Relaxed surfaces of Ru3Zr4Ag2 (I4/mmm)

Miller indices refer to the conventional cell with roughly a = 3.2 Å, c = 31.5 Å. A slab's termination, or an adsorbate's site, needn't be the most stable one. Unless it was free, the lattice is the bulk crystal's, which may come from another functional.

A (001) slab (2 Ag, 3 Ru and 4 Zr atoms), relaxed in RPBE:
9
Lattice="3.2444 0 0 0 3.2444 0 0 0 29.2159" pbc="T T F"
Ag 0 0 7.499
Zr 1.622 1.622 9.582
Ru 0 0 11.26
Zr 1.622 1.622 12.941
Ru 0 0 14.608
Zr 1.622 1.622 16.275
Ru 0 0 17.956
Zr 1.622 1.622 19.634
Ag 0 0 21.716

A (001) slab with H added as an adsorbate (8 Ag, 1 H, 12 Ru and 16 Zr atoms), relaxed in RPBE with the first 20 atoms held:
37
Lattice="6.4887 0 0 0 6.4887 0 0 0 29.2159" pbc="T T F"
Ag 0 0 6.249
Ag 3.244 0 6.249
Ag 0 3.244 6.249
Ag 3.244 3.244 6.249
Zr 1.622 1.622 8.332
Zr 4.867 1.622 8.332
Zr 1.622 4.867 8.332
Zr 4.867 4.867 8.332
Ru 0 0 10.01
Ru 3.244 0 10.01
Ru 0 3.244 10.01
Ru 3.244 3.244 10.01
Zr 1.622 1.622 11.691
Zr 4.867 1.622 11.691
Zr 1.622 4.867 11.691
Zr 4.867 4.867 11.691
Ru 0 0 13.358
Ru 3.244 0 13.358
Ru 0 3.244 13.358
Ru 3.244 3.244 13.358
Zr 1.622 1.625 15.04
Zr 4.867 1.625 15.017
Zr 1.622 4.864 15.04
Zr 4.867 4.864 15.017
Ru 3.246 0 16.707
Ru 6.487 0 16.707
Ru -0.001 3.244 16.697
Ru 3.245 3.244 16.697
Zr 4.867 1.634 18.335
Zr 4.867 4.854 18.335
Zr 1.622 1.573 18.433
Zr 1.622 4.916 18.433
H 1.622 0 19.802
Ag 3.286 3.244 20.448
Ag 6.447 3.244 20.448
Ag 3.485 0 20.538
Ag 6.248 0 20.538

A (001) slab with H added as an adsorbate (8 Ag, 1 H, 12 Ru and 16 Zr atoms), relaxed in RPBE with the first 20 atoms held:
37
Lattice="6.4887 0 0 0 6.4887 0 0 0 29.2159" pbc="T T F"
Ag 0 0 6.249
Ag 3.244 0 6.249
Ag 0 3.244 6.249
Ag 3.244 3.244 6.249
Zr 1.622 1.622 8.332
Zr 4.867 1.622 8.332
Zr 1.622 4.867 8.332
Zr 4.867 4.867 8.332
Ru 0 0 10.01
Ru 3.244 0 10.01
Ru 0 3.244 10.01
Ru 3.244 3.244 10.01
Zr 1.622 1.622 11.691
Zr 4.867 1.622 11.691
Zr 1.622 4.867 11.691
Zr 4.867 4.867 11.691
Ru 0 0 13.358
Ru 3.244 0 13.358
Ru 0 3.244 13.358
Ru 3.244 3.244 13.358
Zr 1.619 1.619 15.036
Zr 4.867 1.623 15.024
Zr 1.623 4.867 15.024
Zr 4.87 4.87 15.023
Ru 0.005 0.005 16.723
Ru 3.243 0.002 16.703
Ru 0.002 3.243 16.703
Ru 3.248 3.248 16.689
Zr 4.843 1.647 18.337
Zr 1.647 4.843 18.337
Zr 4.872 4.872 18.393
Zr 1.618 1.618 18.48
Ag 6.482 3.336 20.448
Ag 6.435 6.435 20.433
Ag 3.336 6.482 20.448
Ag 3.318 3.318 20.463
H 1.332 1.332 20.599

A (001) slab with H added as an adsorbate (8 Ag, 1 H, 12 Ru and 16 Zr atoms), relaxed in RPBE with the first 20 atoms held:
37
Lattice="6.4887 0 0 0 6.4887 0 0 0 29.2159" pbc="T T F"
Ag 0 0 6.249
Ag 3.244 0 6.249
Ag 0 3.244 6.249
Ag 3.244 3.244 6.249
Zr 1.622 1.622 8.332
Zr 4.867 1.622 8.332
Zr 1.622 4.867 8.332
Zr 4.867 4.867 8.332
Ru 0 0 10.01
Ru 3.244 0 10.01
Ru 0 3.244 10.01
Ru 3.244 3.244 10.01
Zr 1.622 1.622 11.691
Zr 4.867 1.622 11.691
Zr 1.622 4.867 11.691
Zr 4.867 4.867 11.691
Ru 0 0 13.358
Ru 3.244 0 13.358
Ru 0 3.244 13.358
Ru 3.244 3.244 13.358
Zr 1.622 1.622 15.037
Zr 4.867 1.622 15.024
Zr 1.622 4.867 15.024
Zr 4.867 4.867 15.027
Ru 0.001 0.001 16.704
Ru 3.244 0.001 16.704
Ru 0.001 3.244 16.704
Ru 3.244 3.244 16.704
Zr 4.867 1.622 18.331
Zr 1.622 4.867 18.331
Zr 4.867 4.867 18.419
Zr 1.622 1.622 18.478
Ag 3.282 3.282 20.443
Ag 6.451 3.282 20.443
Ag 3.282 6.451 20.443
Ag 6.451 6.451 20.443
H 1.622 1.622 20.616

A (001) slab with CO added as an adsorbate (8 Ag, 1 C, 1 O, 12 Ru and 16 Zr atoms), relaxed in RPBE with the first 20 atoms held:
38
Lattice="6.4887 0 0 0 6.4887 0 0 0 29.2159" pbc="T T F"
Ag 0 0 6.249
Ag 3.244 0 6.249
Ag 0 3.244 6.249
Ag 3.244 3.244 6.249
Zr 1.622 1.622 8.332
Zr 4.867 1.622 8.332
Zr 1.622 4.867 8.332
Zr 4.867 4.867 8.332
Ru 0 0 10.01
Ru 3.244 0 10.01
Ru 0 3.244 10.01
Ru 3.244 3.244 10.01
Zr 1.622 1.622 11.691
Zr 4.867 1.622 11.691
Zr 1.622 4.867 11.691
Zr 4.867 4.867 11.691
Ru 0 0 13.358
Ru 3.244 0 13.358
Ru 0 3.244 13.358
Ru 3.244 3.244 13.358
Zr 4.867 1.622 15.027
Zr 1.623 4.867 15.027
Zr 4.867 4.867 15.003
Zr 1.623 1.622 15.072
Ru 0.006 0.005 16.701
Ru 3.241 0.005 16.701
Ru 0.006 3.24 16.701
Ru 3.241 3.24 16.701
Zr 4.869 1.623 18.332
Zr 1.623 4.866 18.332
Zr 4.867 4.868 18.299
Zr 1.625 1.622 18.72
Ag 3.406 3.403 20.432
Ag 6.332 3.404 20.432
Ag 3.406 6.331 20.432
Ag 6.332 6.33 20.432
C 1.623 1.623 21.052
O 1.622 1.624 22.251

A (001) slab with CO added as an adsorbate (8 Ag, 1 C, 1 O, 12 Ru and 16 Zr atoms), relaxed in RPBE with the first 20 atoms held:
38
Lattice="6.4887 0 0 0 6.4887 0 0 0 29.2159" pbc="T T F"
Ag 0 0 6.249
Ag 3.244 0 6.249
Ag 0 3.244 6.249
Ag 3.244 3.244 6.249
Zr 1.622 1.622 8.332
Zr 4.867 1.622 8.332
Zr 1.622 4.867 8.332
Zr 4.867 4.867 8.332
Ru 0 0 10.01
Ru 3.244 0 10.01
Ru 0 3.244 10.01
Ru 3.244 3.244 10.01
Zr 1.622 1.622 11.691
Zr 4.867 1.622 11.691
Zr 1.622 4.867 11.691
Zr 4.867 4.867 11.691
Ru 0 0 13.358
Ru 3.244 0 13.358
Ru 0 3.244 13.358
Ru 3.244 3.244 13.358
Zr 1.616 1.616 15.026
Zr 4.857 1.631 15.027
Zr 1.631 4.858 15.027
Zr 4.873 4.873 15.029
Ru 0 0 16.693
Ru 0 3.245 16.71
Ru 3.243 3.243 16.707
Ru 3.245 6.488 16.71
Zr 1.547 1.546 18.38
Zr 4.81 1.673 18.383
Zr 1.673 4.809 18.384
Zr 4.944 4.942 18.394
Ag 6.487 3.241 20.449
Ag 3.237 3.235 20.459
Ag 3.245 6.485 20.45
Ag 6.458 6.452 20.618
C 6.387 6.329 22.969
O 5.953 5.774 23.875
